Relaxed point defects in InAg2GaTe4 (I-4)

Each is one defect in a periodic cell, named by the atoms that it adds and removes. Nearby atoms may have rearranged, and its site needn't be the most stable one. Unless it was free, the lattice is the bulk crystal's, which may come from another functional.

In in place of one Te atom (Ag12Ga6In7Te23, charge +1), relaxed in r2SCAN:
48
Lattice="3.2176 -9.6529 -6.2533 3.2176 9.6529 -6.2533 9.6529 -3.2176 6.2533" pbc="T T T"
Ag 6.51 -3.136 -9.373
Te 4.744 -4.811 -7.933
Te 4.807 1.651 -7.876
Te 8.203 -1.465 -7.849
Ag 6.263 -0.198 -6.419
In 9.701 -3.258 -6.25
In 9.7 2.941 -6.3
Ag 6.38 6.386 -6.264
Ag 6.217 -6.273 -6.131
Te 11.421 -1.636 -4.699
Te 4.848 -8.091 -4.564
Te 14.408 -4.764 -4.638
Te 7.949 -4.725 -4.629
Te 4.844 -1.615 -4.573
In 7.88 1.528 -4.561
Te 4.908 4.724 -4.592
Ga 6.514 -9.617 -3.186
Ag 9.775 -6.323 -3.234
Ag 3.261 -6.283 -3.107
Ga 6.399 -3.224 -3.129
Ga 12.936 -3.176 -3.118
Ag 3.143 0.057 -3.095
Ag 9.812 -0.151 -3.036
Ga 6.228 2.99 -3.009
Te 8.148 -8.095 -1.81
Te 11.32 -11.203 -1.675
Te 7.878 -1.529 -1.708
Te 11.262 1.781 -1.717
Te 7.896 4.708 -1.747
Te 11.285 -4.614 -1.649
Te 1.551 -1.714 -1.634
Te 4.95 -4.754 -1.541
Te 4.611 1.712 -1.416
Ag 9.698 -9.607 -0.087
In 12.819 -6.359 -0.054
Ag 9.546 -3.074 -0.078
Ag 9.603 3.326 -0.065
In 0.018 0.013 -0.02
In 12.8 0.075 -0.002
In 6.324 0.065 0.067
Te 8.092 -4.895 1.489
Te 11.185 -7.954 1.587
Te 4.73 -1.63 1.623
Te 11.143 -1.538 1.599
Te 8.158 1.583 1.565
Ga 9.65 -6.36 3.029
Ag 6.484 -3.287 3.096
Ga 9.638 0.026 3.108
